Relaxed structures: I41/amd YSi2(001) on Cmc21 Ca3Ti2O7(100)

2 cells of YSi2(001) on 1 of Ca3Ti2O7(100), with [110] along [010]; the film is strained by −2.8% and −3.4% in the plane and +4.1% along its normal. The learned potential PET-MAD placed the film on the substrate, for up to three pairs of terminations. DFT then relaxed up to 6 Å on each side of the interface, with the rest of the substrate held and the rest of the film rigid, and the same atoms of each slab alone.

The interface (12 Ca, 28 O, 16 Si, 8 Ti and 8 Y atoms), relaxed in r2SCAN+rVV10:
72
Lattice="5.3996 0 0 0 5.4357 0 0 0 46.08" pbc="T T F"
O 3.705 0.065 6.65
O 1.698 2.784 6.649
Ca 1.457 0.459 6.861
Ca 3.951 3.181 6.862
O 5.151 1.801 8.272
O 0.252 4.52 8.273
Ti 4.054 0.261 8.505
Ti 1.35 2.978 8.504
O 2.455 1.294 8.806
O 2.946 4.013 8.807
Ca 1.363 0.009 10.468
O 4.432 0.291 10.453
Ca 4.04 2.73 10.469
O 0.969 3.008 10.454
O 2.491 1.343 12.077
O 2.909 4.061 12.077
Ti 4.052 0.228 12.372
Ti 1.348 2.946 12.372
O 5.189 1.768 12.61
O 0.211 4.486 12.61
Ca 1.393 0.407 14.084
Ca 4.006 3.125 14.084
O 3.713 0.103 14.278
O 1.687 2.821 14.278
O 1.013 0.103 16.311
O 4.387 2.821 16.311
Ca 4.093 0.407 16.505
Ca 1.306 3.125 16.505
O 2.489 1.768 17.98
O 2.911 4.486 17.98
Ti 1.352 0.228 18.217
Ti 4.048 2.946 18.217
O 5.191 1.343 18.512
O 0.209 4.061 18.512
Ca 4.09 0 20.129
Ca 1.31 2.717 20.129
O 1.748 0.293 20.172
O 3.652 3.011 20.172
O 5.183 1.335 21.818
O 0.22 4.053 21.819
Ti 1.37 0.199 22.024
Ti 4.033 2.917 22.024
O 2.498 1.75 22.379
O 2.906 4.469 22.378
Ca 4.065 0.399 23.801
Ca 1.34 3.117 23.802
O 1.001 0.117 24.036
O 4.402 2.837 24.037
Si 1.262 0.224 25.754
Si 4.149 2.953 25.755
Y 4.023 0.202 27.336
Y 1.379 2.909 27.335
Si 1.334 0.19 28.379
Si 4.067 2.924 28.379
Si 0.005 1.562 29.726
Si 2.705 4.28 29.726
Y 2.704 1.565 30.942
Y 0.005 4.283 30.947
Si 0.006 1.566 32.144
Si 2.706 4.284 32.144
Si 4.058 0.206 33.488
Si 1.358 2.924 33.488
Y 1.357 0.205 34.639
Y 4.057 2.923 34.639
Si 4.056 0.204 35.846
Si 1.356 2.922 35.846
Si 2.712 1.569 37.163
Si 0.012 4.287 37.163
Y 0.01 1.569 38.333
Y 2.709 4.286 38.333
Si 2.706 1.568 39.473
Si 0.006 4.286 39.473

The strained slab of I41/amd YSi2(001) alone (16 Si and 8 Y atoms), relaxed in r2SCAN+rVV10:
24
Lattice="5.3996 0 0 0 5.4357 0 0 0 26.88" pbc="T T F"
Si 1.36 0.219 6.669
Si 4.06 2.937 6.669
Y 4.06 0.219 7.827
Y 1.36 2.937 7.827
Si 1.36 0.219 9
Si 4.06 2.937 9
Si 0.01 1.578 10.328
Si 2.71 4.296 10.328
Y 2.71 1.578 11.533
Y 0.01 4.295 11.533
Si 0.01 1.577 12.765
Si 2.71 4.295 12.765
Si 4.062 0.218 14.109
Si 1.362 2.936 14.109
Y 1.362 0.217 15.26
Y 4.061 2.935 15.26
Si 4.06 0.215 16.467
Si 1.36 2.933 16.467
Si 2.716 1.581 17.784
Si 0.016 4.298 17.784
Y 0.014 1.58 18.954
Y 2.714 4.298 18.954
Si 2.71 1.58 20.095
Si 0.011 4.298 20.095
